Relaxed structures: I4/m XeIF7(112) on Pm-3m BaSnO3(110)

1 cell of XeIF7(112) on 3 of BaSnO3(110), with [11-1] along [1-11]; the film is strained by −3.7% and −3.9% in the plane and +3.5% along its normal. The learned potential PET-MAD placed the film on the substrate, for up to three pairs of terminations. DFT then relaxed up to 6 Å on each side of the interface, with the rest of the substrate held and the rest of the film rigid, and the same atoms of each slab alone.

The strained slab of I4/m XeIF7(112) alone (70 F, 10 I and 10 Xe atoms), relaxed in r2SCAN+rVV10:
90
Lattice="4.1233 5.8312 0 -8.2465 5.8312 0 0 0 33.6" pbc="T T F"
F -2.771 3.223 7.441
F 1.278 4.112 7.854
F -7.015 5.884 7.922
F -0.553 1.96 8.04
F -5.012 7.262 8.062
F -4.696 4.871 8.322
F -0.279 6.236 8.537
I -1.332 3.574 8.64
Xe -1.43 7.768 9.126
Xe 2.611 4.853 9.156
I -5.744 6.109 9.308
F -2.432 4.783 9.619
F -2.284 2.37 9.67
F -2.634 9.307 9.68
F -6.59 7.729 9.825
F -0.246 3.577 10.198
F -4.186 6.681 10.254
F -4.255 11.429 10.455
F -4.812 4.203 11.598
F -4.849 8.936 11.659
F -0.759 5.89 11.837
F 1.244 7.229 12.042
F -2.475 7.868 12.088
F 1.548 4.846 12.301
F -6.371 6.314 12.353
I -3.304 9.492 12.619
Xe 0.638 1.965 12.939
Xe -3.47 4.876 12.957
I 0.478 6.075 13.273
F -0.611 3.464 13.517
F -4.381 10.787 13.537
F -0.375 7.727 13.767
F -4.048 8.317 13.841
F -2.082 9.632 14.067
F 2.022 6.614 14.234
F -2.121 5.538 14.331
F -2.814 3.112 15.519
F 1.333 4.118 15.456
F -6.958 5.886 15.693
F -4.956 7.179 15.877
F -0.393 1.974 16.028
F -4.618 4.778 16.199
F -0.167 6.257 16.194
I -1.253 3.635 16.467
Xe 2.684 4.825 16.819
Xe -1.432 7.757 16.79
I -5.717 6.062 17.12
F -2.329 4.942 17.383
F -2.682 9.281 17.363
F -6.569 7.713 17.614
F -1.996 2.472 17.687
F -0.03 3.787 17.913
F -4.172 6.6 18.081
F -4.192 11.356 18.177
F -4.862 4.104 19.303
F -4.885 8.929 19.365
F -0.783 5.873 19.54
F 1.219 7.165 19.724
F -2.465 7.791 19.874
F 1.558 4.764 20.046
F -6.362 6.243 20.04
I -3.324 9.453 20.314
Xe 0.62 1.912 20.637
Xe -3.511 4.811 20.665
I 0.459 6.027 20.981
F -0.618 3.396 21.257
F -4.385 10.718 21.281
F -0.37 7.662 21.521
F -4.118 8.312 21.572
F -2.101 9.656 21.779
F -2.167 5.515 22.02
F 1.997 6.593 21.972
F 1.377 4.039 23.128
F -6.651 6.286 23.309
F -2.793 3.041 23.355
F -0.412 1.961 23.838
F -0.2 6.201 23.919
F -4.567 4.907 23.953
F -4.587 7.345 24.164
I -1.237 3.609 24.33
Xe 2.782 4.791 24.402
Xe -1.366 7.762 24.488
I -5.702 6.081 24.962
F -2.515 9.293 25.107
F -2.289 4.89 25.288
F -2.004 2.485 25.606
F 0.052 3.848 25.721
F -6.473 7.676 25.685
F -4.127 11.372 25.705
F -4.384 6.164 26.355
